Relaxed structures from a DFT study of a vacancy of S beside a vacancy of S in the same plane in free-standing monolayer 1T-SnS2

They can include metastable forms and reference structures, such as a clean host or a free molecule. Learned potentials proposed many of the starting structures, and made any amorphous part.

A slab (S70Sn36, charge +2), relaxed in r2SCAN+rVV10:
106
Lattice="21.931 0 0 -10.9655 18.9928 0 0 0 19" pbc="T T F"
S 3.852 4.307 7.682
S 2.001 7.514 7.682
S -0.016 4.212 7.85
S 1.728 1.039 7.908
S 5.49 1.049 7.917
S 7.39 4.23 7.938
S -1.892 7.309 7.908
S 5.581 7.444 7.887
S 16.326 7.399 7.922
S -0.002 10.562 7.916
S 3.703 10.617 7.939
S 10.915 16.771 7.923
S 9.154 1.048 8.016
S 9.184 7.4 7.995
S 12.79 7.369 8.041
S -3.68 10.529 7.972
S 7.344 10.585 7.995
S 10.97 10.555 8.012
S 14.6 10.555 7.997
S -5.497 13.709 8.008
S -1.841 13.713 8.001
S 1.829 13.736 8.017
S 9.12 13.724 8.042
S 12.785 13.699 7.997
S -7.343 16.873 7.972
S -3.666 16.874 8.001
S -0.001 16.883 8.047
S 12.819 1.048 8.103
S 11.012 4.214 8.05
S 5.499 13.761 8.051
S 3.662 16.91 8.104
S 16.491 1.08 8.229
S 14.689 4.186 8.157
S 7.313 16.96 8.158
S 20.13 1.252 8.426
S 18.46 4.146 8.427
Sn 2.01 3.326 8.944
Sn 0.23 6.409 8.944
Sn 5.545 3.176 9.335
Sn 3.758 6.391 9.267
Sn 18.063 6.413 9.3
Sn 1.868 9.545 9.335
Sn 10.93 18.769 9.301
Sn 3.653 0.021 9.37
Sn 7.352 6.345 9.415
Sn -1.811 9.485 9.37
Sn 5.516 9.526 9.415
Sn 16.416 9.524 9.445
Sn -0.004 12.665 9.449
Sn 12.8 15.787 9.445
Sn -3.655 18.988 9.449
Sn 9.153 3.16 9.474
Sn 10.958 6.329 9.509
Sn 14.553 6.315 9.548
Sn 9.147 9.502 9.481
Sn 12.78 9.498 9.486
Sn -3.654 12.659 9.463
Sn 3.658 12.679 9.475
Sn 7.304 12.657 9.51
Sn 10.96 12.651 9.486
Sn 14.615 12.659 9.475
Sn -5.485 15.831 9.463
Sn -1.835 15.824 9.49
Sn 1.813 15.824 9.526
Sn 9.089 15.778 9.549
Sn -0.011 18.983 9.526
Sn 12.777 3.149 9.568
Sn 5.46 15.823 9.569
Sn 3.635 18.982 9.618
Sn 16.42 3.136 9.757
Sn 7.27 18.984 9.757
Sn -1.793 3.185 10.185
S 1.818 5.271 10.598
S 3.517 2.219 10.689
S 0.025 8.268 10.688
S 5.451 5.278 10.799
S 3.64 8.413 10.799
S 7.249 2.122 10.894
S 9.107 5.276 10.939
S -3.598 8.352 10.855
S 7.296 8.433 10.907
S 14.641 8.457 10.946
S -1.819 11.539 10.894
S 1.807 11.548 10.894
S -5.467 11.588 10.936
S 5.467 11.581 10.94
S 12.802 11.612 10.95
S -7.319 14.796 10.937
S -3.673 14.763 10.94
S 10.989 14.783 10.946
S -9.187 18.033 10.856
S -5.537 17.979 10.894
S 10.912 2.103 10.995
S 12.762 5.283 11.022
S 16.469 5.367 11.029
S 10.965 8.449 10.962
S 9.144 11.603 10.962
S -0.027 14.737 10.958
S 3.622 14.73 10.995
S 7.3 14.743 11.023
S -1.872 17.932 10.957
S 1.781 17.912 11.026
S 9.227 17.911 11.029
S 14.53 2.1 11.111
S 5.428 17.866 11.112
S 18.079 1.998 11.318

A slab (S70Sn36), relaxed in r2SCAN+rVV10:
106
Lattice="21.931 0 0 -10.9655 18.9928 0 0 0 19" pbc="T T F"
S 0.035 4.168 7.715
S 3.898 4.307 7.694
S 2.011 7.494 7.662
S 1.868 0.991 7.915
S -1.886 7.288 7.862
S 16.288 7.43 7.907
S 5.594 7.452 7.909
S 0.005 10.545 7.899
S 5.514 1.021 7.977
S 9.166 1.045 8.048
S 7.4 4.228 7.979
S 9.182 7.423 8.04
S -3.679 10.52 7.961
S 3.71 10.607 7.952
S 14.579 10.594 8.038
S -5.49 13.705 8.045
S -1.83 13.693 8.006
S 1.838 13.718 8.032
S -3.649 16.843 8.025
S 12.794 1.045 8.13
S 11.001 4.224 8.089
S 12.77 7.398 8.077
S 7.36 10.623 8.051
S 10.967 10.614 8.097
S 5.504 13.763 8.105
S -7.331 16.846 8.077
S 0.008 16.867 8.063
S 3.659 16.885 8.139
S 16.424 1.056 8.247
S 14.646 4.197 8.161
S 9.16 13.825 8.195
S 12.756 13.797 8.152
S 18.356 4.164 8.295
S 7.315 16.93 8.256
S 19.933 1.188 8.35
S 10.936 17.106 8.418
Sn 2.03 3.222 8.874
Sn 0.227 6.332 8.873
Sn 18.04 6.386 9.24
Sn 3.752 6.35 9.261
Sn -1.805 9.448 9.337
Sn 1.864 9.509 9.32
Sn 5.546 3.143 9.375
Sn 7.348 6.345 9.445
Sn 5.518 9.527 9.436
Sn 16.412 9.526 9.442
Sn 0.001 12.643 9.447
Sn 3.629 0.003 9.471
Sn 9.151 3.157 9.515
Sn 10.952 6.343 9.547
Sn 9.15 9.533 9.534
Sn 12.773 9.529 9.535
Sn -3.652 12.647 9.47
Sn -7.321 12.695 9.538
Sn 3.668 12.672 9.499
Sn -5.488 15.834 9.52
Sn -1.83 15.811 9.499
Sn 1.823 15.816 9.544
Sn -3.647 18.974 9.473
Sn -0.009 18.975 9.548
Sn 12.773 3.15 9.595
Sn 14.543 6.318 9.557
Sn 7.322 12.704 9.581
Sn 10.964 12.721 9.623
Sn 5.481 15.84 9.637
Sn 3.632 18.982 9.644
Sn 16.421 3.125 9.729
Sn -9.144 15.898 9.679
Sn 18.257 0.014 9.79
Sn 9.134 15.906 9.763
Sn -0.018 0.197 10.048
Sn -1.797 3.127 9.976
S 1.781 5.194 10.533
S 0.024 8.218 10.639
S 3.564 2.249 10.738
S 5.453 5.281 10.817
S -3.591 8.313 10.812
S 3.626 8.38 10.791
S 7.281 2.129 10.933
S 7.29 8.436 10.936
S -1.809 11.499 10.877
S 1.803 11.514 10.888
S -5.445 17.976 10.942
S 10.915 2.106 11.025
S 9.107 5.287 10.974
S 12.756 5.298 11.046
S 16.455 5.37 11.002
S 10.962 8.456 11.007
S 14.646 8.458 10.959
S -5.436 11.552 10.953
S 5.451 11.559 10.971
S 9.132 11.597 11.044
S 12.819 11.602 11.028
S -7.245 14.734 11.034
S -3.638 14.735 10.959
S -0.021 14.713 10.961
S 3.607 14.716 11.027
S -1.841 17.917 10.975
S 1.769 17.906 11.047
S 14.518 2.129 11.126
S 7.263 14.72 11.12
S 5.386 17.899 11.148
S 10.992 14.768 11.156
S -8.85 17.879 11.179
S 18.065 2.069 11.31
S 8.959 17.861 11.338

A slab (S70Sn36), relaxed in r2SCAN+rVV10:
106
Lattice="21.931 0 0 -10.9655 18.9928 0 0 0 19" pbc="T T F"
S -0.059 4.354 7.833
S 2.007 7.509 7.821
S 1.868 0.937 7.917
S -1.874 7.369 7.907
S 16.292 7.441 7.879
S 0.021 10.589 7.927
S 10.941 16.729 7.913
S 5.51 1.059 8.042
S -3.69 10.567 7.96
S 3.703 10.611 7.991
S 14.584 10.566 8.013
S -5.492 13.709 8.028
S -1.829 13.73 7.997
S 1.848 13.746 8.015
S 12.79 13.691 8.029
S -7.299 16.859 8.034
S -3.641 16.886 8.032
S 0.014 16.895 8.045
S 9.15 1.053 8.062
S 12.817 1.055 8.08
S 16.49 1.077 8.13
S 7.279 4.215 8.103
S 10.961 4.218 8.088
S 14.651 4.204 8.11
S 5.5 7.359 8.061
S 9.124 7.375 8.083
S 12.752 7.373 8.056
S 10.945 10.544 8.05
S 7.317 10.552 8.054
S 9.121 13.705 8.054
S 5.511 13.76 8.053
S 3.674 16.914 8.069
S 7.336 16.964 8.108
S 3.554 4.148 8.172
S 18.359 4.19 8.191
S 20.185 1.263 8.268
Sn 0.219 6.405 9.065
Sn 18.076 6.422 9.189
Sn 11.027 18.817 9.194
Sn -1.823 9.506 9.359
Sn 1.858 9.536 9.396
Sn 16.417 9.527 9.438
Sn 0.004 12.673 9.441
Sn 3.661 0.028 9.48
Sn 7.306 0 9.519
Sn 10.969 0.003 9.53
Sn 9.121 3.153 9.544
Sn 3.669 6.305 9.52
Sn 14.561 6.315 9.516
Sn 5.485 9.5 9.497
Sn 9.125 9.489 9.536
Sn 12.77 9.495 9.506
Sn -3.649 12.668 9.462
Sn 3.667 12.686 9.488
Sn 7.307 12.664 9.527
Sn 10.958 12.655 9.51
Sn 14.616 12.661 9.502
Sn -9.111 15.799 9.479
Sn -5.471 15.828 9.496
Sn -1.823 15.834 9.492
Sn 1.835 15.84 9.51
Sn 9.122 15.816 9.522
Sn 5.49 15.854 9.536
Sn 14.641 0.013 9.566
Sn 5.436 3.14 9.577
Sn 12.788 3.154 9.55
Sn 16.486 3.15 9.648
Sn 7.296 6.316 9.561
Sn 10.938 6.323 9.551
Sn 18.301 0.061 9.658
Sn 1.641 3.121 9.677
Sn -1.629 3.343 9.849
S -0.038 8.351 10.738
S -3.64 8.353 10.814
S 16.51 5.377 10.945
S 1.717 5.533 10.926
S 14.637 8.448 10.936
S 3.636 8.48 10.916
S -5.465 11.582 10.942
S -1.827 11.569 10.887
S 1.805 11.588 10.911
S -0.005 14.75 10.946
S -9.205 17.972 10.893
S 9.276 17.98 10.936
S 7.323 2.097 11.004
S 10.96 2.104 11.008
S 14.584 2.125 11.041
S 5.46 5.285 11.03
S 9.132 5.273 11.023
S 12.787 5.285 11.016
S 10.966 8.449 10.999
S 7.297 8.453 10.999
S 5.476 11.62 10.971
S 9.14 11.611 10.991
S 12.797 11.602 10.972
S -3.646 14.745 10.951
S -7.314 14.762 10.973
S 3.648 14.76 10.978
S 7.323 14.78 11.002
S 10.984 14.778 10.956
S -5.493 17.907 10.96
S -1.83 17.921 10.979
S 1.826 17.931 10.999
S 5.478 17.904 11.039
S 3.753 2.003 11.054
S 18.136 2.035 11.179

A slab (S70Sn36), relaxed in r2SCAN+rVV10:
106
Lattice="21.931 0 0 -10.9655 18.9928 0 0 0 19" pbc="T T F"
S 0.032 4.161 7.719
S 3.89 4.302 7.697
S 2.01 7.487 7.654
S -1.882 7.288 7.841
S 1.867 0.99 7.924
S 5.589 7.449 7.904
S 16.29 7.427 7.884
S -3.681 10.521 7.938
S 0.006 10.543 7.88
S 3.709 10.605 7.941
S 5.506 1.021 7.979
S 9.158 1.043 8.033
S 7.391 4.226 7.972
S 9.176 7.423 8.028
S 7.357 10.623 8.046
S 14.574 10.596 8.021
S -5.496 13.707 8.033
S -1.833 13.694 7.987
S 1.839 13.717 8.015
S -3.656 16.844 8.016
S 0.005 16.866 8.044
S 12.792 1.041 8.108
S 10.994 4.222 8.067
S 14.646 4.193 8.135
S 12.765 7.398 8.054
S 10.962 10.615 8.089
S 5.505 13.762 8.099
S -7.338 16.846 8.082
S 3.66 16.882 8.125
S 16.428 1.05 8.235
S 9.157 13.826 8.199
S 12.751 13.799 8.153
S 18.366 4.16 8.285
S 7.317 16.926 8.258
S 19.932 1.183 8.352
S 10.933 17.101 8.428
Sn 2.026 3.22 8.886
Sn 0.224 6.331 8.866
Sn 18.042 6.386 9.22
Sn 3.749 6.348 9.261
Sn -1.808 9.448 9.315
Sn 1.862 9.508 9.307
Sn 5.542 3.143 9.377
Sn 7.345 6.344 9.437
Sn 5.515 9.525 9.429
Sn 16.41 9.524 9.417
Sn -3.654 12.646 9.45
Sn -0.001 12.642 9.426
Sn 3.627 0.001 9.48
Sn 9.148 3.156 9.499
Sn 10.949 6.341 9.527
Sn 14.541 6.315 9.53
Sn 9.147 9.53 9.527
Sn 12.77 9.526 9.519
Sn -7.323 12.693 9.528
Sn 3.665 12.67 9.487
Sn -5.491 15.832 9.514
Sn -1.833 15.81 9.482
Sn 1.821 15.815 9.526
Sn -3.65 18.974 9.466
Sn -0.011 18.974 9.528
Sn 12.771 3.147 9.569
Sn 7.32 12.702 9.58
Sn 10.961 12.718 9.623
Sn 5.478 15.839 9.632
Sn 3.629 18.981 9.627
Sn 16.419 3.124 9.71
Sn -9.146 15.894 9.688
Sn 18.254 0.011 9.79
Sn 9.131 15.904 9.775
Sn -1.799 3.119 9.975
Sn -0.017 0.191 10.055
S 1.778 5.198 10.535
S 0.019 8.221 10.625
S 3.561 2.249 10.747
S 5.453 5.282 10.816
S -3.594 8.314 10.789
S 3.622 8.382 10.784
S 7.283 2.128 10.927
S 7.288 8.433 10.929
S 14.646 8.453 10.934
S -5.436 11.546 10.934
S -1.812 11.498 10.855
S 1.797 11.514 10.872
S -3.637 14.731 10.944
S -0.023 14.711 10.942
S -5.443 17.973 10.942
S 10.914 2.105 11.004
S 9.108 5.285 10.96
S 12.755 5.295 11.02
S 16.448 5.369 10.979
S 10.962 8.45 10.992
S 5.445 11.557 10.964
S 9.129 11.591 11.042
S 12.819 11.594 11.019
S -7.243 14.727 11.031
S 3.6 14.714 11.015
S -1.84 17.915 10.96
S 1.765 17.905 11.028
S 14.514 2.129 11.104
S 7.256 14.716 11.122
S 5.377 17.898 11.141
S 10.99 14.76 11.163
S -8.851 17.876 11.189
S 18.055 2.07 11.302
S 8.954 17.861 11.346

A slab (S70Sn36, net moment 2 μB), relaxed in r2SCAN+rVV10:
106
Lattice="21.931 0 0 -10.9655 18.9928 0 0 0 19" pbc="T T F"
S -0.001 4.196 7.744
S 3.854 4.294 7.745
S 1.988 7.488 7.729
S 1.808 1.003 7.916
S -1.891 7.297 7.874
S 5.575 7.429 7.937
S 16.314 7.411 7.934
S 0.016 10.559 7.931
S 5.501 1.037 7.975
S 9.155 1.041 8.048
S 7.376 4.226 7.991
S 9.176 7.406 8.044
S -3.689 10.53 7.984
S 3.695 10.6 7.977
S 7.351 10.594 8.049
S 14.598 10.57 8.038
S -5.492 13.701 8.043
S -1.833 13.705 8.018
S 1.833 13.719 8.039
S -7.335 16.86 8.042
S -3.65 16.863 8.03
S 12.803 1.045 8.116
S 11.003 4.218 8.083
S 12.777 7.375 8.073
S 10.962 10.58 8.075
S 12.773 13.745 8.093
S 5.5 13.752 8.091
S 9.141 13.762 8.13
S -0.002 16.876 8.064
S 3.662 16.893 8.121
S 16.453 1.058 8.214
S 14.652 4.194 8.151
S 7.308 16.93 8.199
S 10.934 16.925 8.165
S 20.011 1.18 8.302
S 18.4 4.151 8.3
Sn 1.974 3.266 8.964
Sn 0.194 6.351 8.966
Sn 3.735 6.359 9.312
Sn 18.079 6.393 9.278
Sn 3.64 0.013 9.448
Sn 5.527 3.156 9.396
Sn -1.807 9.455 9.38
Sn 1.854 9.516 9.368
Sn 9.149 3.158 9.514
Sn 7.342 6.34 9.463
Sn 10.956 6.333 9.546
Sn 5.509 9.518 9.46
Sn 9.147 9.512 9.531
Sn 12.781 9.508 9.529
Sn 16.424 9.519 9.467
Sn -3.65 12.646 9.482
Sn -0.002 12.646 9.465
Sn -7.316 12.673 9.525
Sn 3.661 12.668 9.507
Sn -5.485 15.829 9.507
Sn -1.832 15.814 9.507
Sn 1.819 15.817 9.542
Sn -3.655 18.981 9.483
Sn -0.009 18.979 9.546
Sn 12.782 3.148 9.583
Sn 14.56 6.313 9.558
Sn 7.313 12.676 9.562
Sn 10.963 12.682 9.571
Sn -9.133 15.842 9.576
Sn 5.47 15.829 9.603
Sn 3.639 18.984 9.622
Sn 10.941 18.981 9.621
Sn 18.248 0.005 9.744
Sn 16.44 3.136 9.716
Sn 9.115 15.843 9.657
Sn -1.765 3.146 9.965
S 1.792 5.247 10.629
S 0.039 8.261 10.718
S 3.556 2.216 10.762
S 5.451 5.275 10.85
S 3.63 8.394 10.836
S 7.266 2.121 10.939
S -3.624 8.338 10.862
S -1.815 11.533 10.907
S 1.808 11.539 10.916
S -5.49 17.973 10.941
S 10.928 2.101 11.02
S 9.113 5.283 10.982
S 12.766 5.283 11.041
S 16.476 5.363 11.013
S 7.302 8.433 10.953
S 10.961 8.447 11.005
S 14.65 8.449 10.969
S -5.456 11.573 10.964
S 5.464 11.581 10.981
S 9.138 11.598 11.022
S 12.809 11.609 11.009
S -3.649 14.746 10.965
S -0.024 14.725 10.972
S 3.624 14.728 11.021
S -7.289 14.762 11.003
S -9.03 17.938 11.034
S -1.852 17.923 10.98
S 1.784 17.915 11.038
S 14.538 2.112 11.105
S 7.283 14.737 11.077
S 10.991 14.773 11.063
S 5.416 17.886 11.118
S 9.094 17.899 11.177
S 18.107 2.037 11.271

A slab (S70Sn36, charge +1, net moment 1 μB), relaxed in r2SCAN+rVV10:
106
Lattice="21.931 0 0 -10.9655 18.9928 0 0 0 19" pbc="T T F"
S 3.876 4.309 7.715
S 2.007 7.502 7.695
S 0.014 4.19 7.794
S 1.8 1.021 7.935
S -1.886 7.302 7.899
S 5.585 7.446 7.922
S 16.308 7.415 7.923
S 0.003 10.552 7.924
S 5.495 1.039 7.973
S 9.153 1.048 8.048
S 7.388 4.229 7.983
S 9.178 7.41 8.034
S -3.679 10.524 7.979
S 3.705 10.608 7.963
S 7.349 10.601 8.039
S 14.589 10.575 8.027
S -5.493 13.708 8.039
S -1.836 13.703 8.017
S 1.832 13.725 8.036
S -7.333 16.862 8.043
S -3.658 16.861 8.03
S 12.801 1.046 8.12
S 11 4.219 8.079
S 12.776 7.384 8.066
S 10.965 10.585 8.067
S 5.499 13.757 8.087
S 9.139 13.774 8.129
S 12.769 13.751 8.088
S 0 16.875 8.065
S 3.656 16.895 8.125
S 16.453 1.066 8.235
S 14.665 4.192 8.159
S 7.309 16.938 8.211
S 10.926 16.939 8.183
S 20.007 1.2 8.361
S 18.411 4.158 8.359
Sn 2.022 3.276 8.932
Sn 0.227 6.371 8.927
Sn 3.754 6.371 9.291
Sn 18.052 6.4 9.282
Sn 1.865 9.526 9.347
Sn 3.642 0.01 9.448
Sn 5.542 3.161 9.387
Sn -1.808 9.467 9.368
Sn 5.516 9.527 9.445
Sn 9.15 3.159 9.511
Sn 7.349 6.345 9.452
Sn 10.953 6.336 9.539
Sn 9.147 9.517 9.522
Sn 12.776 9.513 9.519
Sn 16.413 9.525 9.453
Sn -7.32 12.677 9.518
Sn -3.654 12.653 9.479
Sn -0.003 12.653 9.461
Sn 3.661 12.674 9.499
Sn -5.487 15.832 9.505
Sn -1.834 15.817 9.508
Sn 1.816 15.819 9.542
Sn -3.655 18.982 9.482
Sn -0.012 18.979 9.546
Sn 12.773 3.149 9.584
Sn 14.548 6.317 9.556
Sn 7.313 12.68 9.557
Sn 10.961 12.685 9.567
Sn -9.137 15.841 9.579
Sn 5.467 15.829 9.606
Sn 3.631 18.982 9.63
Sn 16.418 3.13 9.74
Sn 9.112 15.84 9.664
Sn 10.934 18.973 9.668
Sn 7.272 18.991 9.771
Sn -1.792 3.135 10.054
S 1.795 5.233 10.588
S 3.537 2.235 10.742
S 0.022 8.245 10.682
S 5.452 5.281 10.836
S -3.599 8.334 10.845
S 3.632 8.399 10.818
S 7.268 2.125 10.936
S 7.293 8.436 10.941
S -1.816 11.52 10.899
S 1.804 11.533 10.906
S -5.491 17.973 10.941
S 10.916 2.104 11.019
S 9.11 5.281 10.974
S 12.76 5.288 11.039
S 16.459 5.363 11.018
S 10.964 8.451 10.996
S 14.643 8.455 10.959
S -5.453 11.569 10.956
S 5.458 11.573 10.97
S 9.136 11.599 11.016
S 12.809 11.604 11
S -3.656 14.748 10.963
S -0.024 14.726 10.97
S 3.613 14.725 11.019
S -7.282 14.762 11
S -9.017 17.936 11.045
S -1.855 17.924 10.98
S 1.776 17.91 11.041
S 14.525 2.114 11.118
S 7.28 14.734 11.079
S 10.986 14.773 11.065
S 5.404 17.882 11.131
S 9.087 17.884 11.199
S 18.072 2.034 11.305

A slab (S70Sn36, net moment 2 μB), relaxed in HSE06:
106
Lattice="21.9573 0 0 -10.9787 19.0156 0 0 0 19" pbc="T T F"
S 0.011 4.202 7.747
S 3.884 4.311 7.738
S 2.011 7.506 7.721
S 1.816 1.013 7.938
S -1.895 7.29 7.868
S 5.593 7.446 7.95
S 16.312 7.427 7.928
S 0.026 10.575 7.932
S 5.513 1.04 7.988
S 7.393 4.235 8.006
S -3.699 10.542 7.988
S 3.707 10.619 7.992
S -1.834 13.722 8.026
S -3.655 16.884 8.043
S 9.167 1.044 8.065
S 12.817 1.046 8.14
S 11.015 4.226 8.103
S 9.19 7.422 8.067
S 12.785 7.388 8.093
S 7.365 10.615 8.078
S 10.975 10.6 8.107
S 14.608 10.589 8.056
S -5.502 13.719 8.058
S 1.838 13.739 8.055
S 5.511 13.772 8.121
S 12.785 13.766 8.125
S -7.346 16.883 8.065
S -0.001 16.897 8.081
S 3.667 16.915 8.15
S 16.466 1.059 8.249
S 14.662 4.198 8.17
S 9.151 13.784 8.171
S 10.942 16.943 8.207
S 7.313 16.951 8.24
S 20.019 1.176 8.345
S 18.416 4.159 8.324
Sn 2.001 3.287 8.928
Sn 0.213 6.366 8.932
Sn 18.082 6.41 9.241
Sn 3.75 6.375 9.302
Sn 3.646 0.021 9.448
Sn 5.544 3.163 9.392
Sn -1.804 9.456 9.361
Sn 1.86 9.532 9.357
Sn 9.161 3.164 9.517
Sn 7.355 6.352 9.466
Sn 5.519 9.534 9.465
Sn 9.159 9.528 9.546
Sn 12.797 9.523 9.539
Sn 16.442 9.533 9.458
Sn -7.323 12.69 9.532
Sn -3.652 12.657 9.473
Sn -0.002 12.659 9.457
Sn 3.665 12.685 9.512
Sn -5.49 15.85 9.507
Sn -1.834 15.832 9.504
Sn 1.819 15.835 9.547
Sn -3.657 19.005 9.481
Sn -0.011 19.002 9.548
Sn 12.792 3.154 9.588
Sn 10.968 6.344 9.553
Sn 14.57 6.323 9.558
Sn 7.322 12.693 9.582
Sn 10.978 12.701 9.594
Sn 5.474 15.849 9.622
Sn -9.141 15.864 9.597
Sn 3.638 19.008 9.636
Sn 16.448 3.143 9.727
Sn 9.123 15.862 9.688
Sn 10.948 18.998 9.651
Sn 18.262 0.005 9.773
Sn -1.786 3.146 9.992
S 1.811 5.262 10.589
S 3.565 2.234 10.732
S 0.056 8.265 10.682
S 5.463 5.286 10.829
S -3.633 8.329 10.826
S 3.636 8.408 10.814
S 7.279 2.125 10.923
S 7.312 8.446 10.946
S -1.815 11.542 10.878
S -5.458 11.585 10.945
S 1.809 11.554 10.896
S -3.652 14.761 10.944
S -5.493 17.998 10.924
S 10.938 2.105 11.008
S 9.126 5.292 10.971
S 12.778 5.293 11.031
S 16.493 5.381 10.987
S 10.976 8.46 11
S 14.671 8.462 10.953
S 5.469 11.596 10.976
S 9.15 11.614 11.026
S 12.83 11.626 11.006
S -0.027 14.739 10.953
S 3.623 14.746 11.015
S -7.288 14.779 10.996
S -1.856 17.943 10.964
S 1.78 17.935 11.03
S -9.026 17.962 11.034
S 14.546 2.118 11.101
S 7.285 14.752 11.085
S 11.007 14.794 11.072
S 5.411 17.91 11.124
S 9.093 17.915 11.193
S 18.113 2.046 11.279

A slab (S70Sn36, charge -1, net moment 1 μB), relaxed in r2SCAN+rVV10:
106
Lattice="21.931 0 0 -10.9655 18.9928 0 0 0 19" pbc="T T F"
S 0.102 4.084 7.709
S 3.897 4.298 7.784
S -1.925 7.398 7.824
S 1.922 0.978 7.934
S 1.86 7.387 7.905
S 16.257 7.461 7.871
S 0.009 10.55 7.949
S 5.533 1.023 8.006
S 9.166 1.051 8.045
S 7.39 4.228 8.015
S 5.529 7.429 8
S -3.682 10.547 7.981
S 3.665 10.551 8.026
S 14.568 10.606 8.043
S -1.827 13.703 8.011
S 1.833 13.712 8.032
S -3.648 16.849 8.032
S 0.008 16.871 8.043
S 12.792 1.049 8.083
S 10.99 4.231 8.074
S 14.641 4.208 8.097
S 9.149 7.418 8.065
S 12.747 7.407 8.061
S 7.325 10.598 8.087
S 10.946 10.609 8.107
S -5.496 13.714 8.058
S 5.489 13.736 8.102
S -7.321 16.839 8.095
S 3.659 16.881 8.096
S 16.431 1.057 8.168
S 18.364 4.192 8.177
S 9.149 13.809 8.193
S 12.751 13.795 8.162
S 7.317 16.915 8.216
S 19.95 1.151 8.251
S 10.945 17.086 8.393
Sn 2.028 3.203 8.954
Sn 18.077 6.431 9.136
Sn 0.034 6.19 9.207
Sn 5.541 3.141 9.428
Sn 3.683 6.324 9.394
Sn -1.806 9.449 9.382
Sn 1.809 9.461 9.439
Sn 16.415 9.535 9.444
Sn 9.155 3.16 9.521
Sn 12.789 3.157 9.548
Sn 7.323 6.339 9.493
Sn 10.949 6.344 9.543
Sn 14.56 6.326 9.51
Sn 5.48 9.505 9.507
Sn 12.766 9.527 9.533
Sn -0.003 12.637 9.464
Sn -3.653 12.651 9.48
Sn 3.649 12.655 9.514
Sn -5.484 15.831 9.534
Sn -1.825 15.812 9.491
Sn 1.828 15.817 9.517
Sn -7.319 18.984 9.502
Sn -3.639 18.976 9.486
Sn 0.002 18.981 9.522
Sn 14.612 0.002 9.583
Sn 16.456 3.143 9.639
Sn 9.13 9.526 9.555
Sn -7.326 12.696 9.551
Sn 7.307 12.694 9.587
Sn 10.952 12.717 9.626
Sn 5.479 15.842 9.601
Sn 18.271 0.035 9.723
Sn -9.147 15.898 9.687
Sn 9.13 15.91 9.742
Sn -1.729 3.162 9.797
Sn -0.01 0.213 9.983
S 1.87 5.085 10.717
S 3.595 2.194 10.799
S -3.638 8.318 10.808
S -0.021 8.387 10.834
S 5.479 5.264 10.891
S 16.493 5.375 10.913
S 3.624 8.381 10.91
S 14.635 8.454 10.942
S -1.833 11.538 10.899
S 1.805 11.556 10.93
S 7.308 2.119 10.958
S 10.943 2.109 11.001
S 9.129 5.283 10.989
S 12.779 5.297 11.01
S 7.294 8.435 10.983
S 10.961 8.453 11.01
S -5.457 11.562 10.964
S 5.448 11.574 11.001
S 12.804 11.6 11.033
S -7.255 14.735 11.047
S -3.636 14.747 10.965
S -0.013 14.734 10.954
S 3.614 14.739 11.007
S -1.82 17.921 10.967
S 1.791 17.92 11.005
S -5.429 17.959 10.965
S 14.548 2.142 11.054
S 9.124 11.6 11.055
S 7.258 14.732 11.101
S 5.398 17.917 11.088
S 18.084 2.088 11.215
S 10.976 14.77 11.152
S -8.875 17.877 11.185
S 8.96 17.879 11.291

A slab (S70Sn36, charge -1, net moment 1 μB), relaxed in r2SCAN+rVV10:
106
Lattice="21.931 0 0 -10.9655 18.9928 0 0 0 19" pbc="T T F"
S 20.037 0.88 7.695
S 17.859 4.28 7.71
S 2.03 0.955 8.037
S 16.397 1.048 8.126
S -0.186 4.301 8.118
S -1.751 7.538 8.146
S 1.958 7.459 8.136
S 7.295 16.813 8.119
S 10.998 16.812 8.145
S 12.76 1.07 8.246
S 14.471 4.27 8.212
S 5.486 13.709 8.249
S 9.15 13.682 8.239
S -7.255 16.827 8.235
S 3.651 16.874 8.225
S 5.532 1.066 8.275
S 9.139 1.063 8.289
S 7.236 4.219 8.343
S 10.899 4.226 8.302
S 5.467 7.35 8.323
S 9.115 7.375 8.327
S 12.796 7.395 8.336
S 7.312 10.531 8.287
S 10.972 10.529 8.312
S 14.642 10.509 8.345
S -3.679 10.569 8.295
S 0.027 10.619 8.256
S 3.678 10.579 8.264
S -5.464 13.692 8.285
S -1.823 13.732 8.272
S 1.849 13.739 8.272
S 12.814 13.677 8.271
S -3.628 16.882 8.268
S 0.007 16.891 8.266
S 3.486 4.142 8.45
S 16.564 7.335 8.459
Sn 19.723 3.107 8.585
Sn 0.112 0.017 9.438
Sn 0.088 6.505 9.409
Sn 16.383 3.225 9.517
Sn 7.344 18.986 9.458
Sn 9.159 15.842 9.636
Sn 10.965 0.006 9.734
Sn 14.621 0.005 9.665
Sn 12.762 3.173 9.737
Sn -1.838 9.527 9.713
Sn 5.475 9.489 9.749
Sn 1.837 9.551 9.706
Sn 0.009 12.69 9.734
Sn 3.673 12.685 9.739
Sn 7.318 12.666 9.722
Sn 10.974 12.661 9.74
Sn -9.105 15.823 9.692
Sn -5.467 15.814 9.731
Sn -1.822 15.834 9.733
Sn 1.838 15.844 9.725
Sn 5.505 15.846 9.677
Sn -7.295 18.981 9.672
Sn 5.416 3.133 9.814
Sn 9.103 3.162 9.776
Sn 3.602 6.29 9.786
Sn 7.27 6.316 9.806
Sn 10.941 6.327 9.784
Sn 14.624 6.33 9.797
Sn -5.453 9.469 9.84
Sn 9.134 9.491 9.774
Sn 12.799 9.489 9.807
Sn -7.294 12.648 9.767
Sn -3.646 12.663 9.758
Sn -3.656 18.99 9.752
Sn 1.636 2.97 9.981
Sn -3.514 6.25 9.995
S 18.634 2.343 10.675
S 9.098 18.011 10.987
S 14.694 2.098 11.102
S -0.016 8.441 11.116
S 7.337 14.811 11.139
S -9.134 17.928 11.114
S 5.57 18.019 11.068
S 7.326 2.101 11.243
S 10.984 2.101 11.219
S 16.295 5.107 11.218
S 12.745 5.262 11.231
S 1.574 5.489 11.155
S 3.624 8.463 11.189
S 7.289 8.452 11.241
S -5.478 11.627 11.248
S -1.799 11.636 11.201
S 1.848 11.629 11.205
S 5.492 11.626 11.202
S 9.132 11.623 11.21
S 12.782 11.618 11.238
S -7.316 14.767 11.201
S -3.638 14.773 11.21
S 0.023 14.794 11.2
S 3.695 14.816 11.184
S 10.959 14.805 11.15
S -5.48 17.907 11.181
S -1.809 17.935 11.208
S 1.858 17.951 11.178
S 3.765 1.971 11.297
S 5.417 5.272 11.277
S 9.102 5.274 11.255
S 10.945 8.442 11.254
S 14.609 8.428 11.289
S -3.605 8.562 11.305
